Relaxed crystal structures

HfNbB4 (Immm), relaxed in r2SCAN:
{"group": "Immm", "cell": {"a": 3.123, "b": 5.393, "c": 6.796}, "sites": [["Hf", "2a", 0, 0, 0], ["Nb", "2c", 0.5, 0.5, 0], ["B", "8l", 0, 0.3337, 0.2499]]}
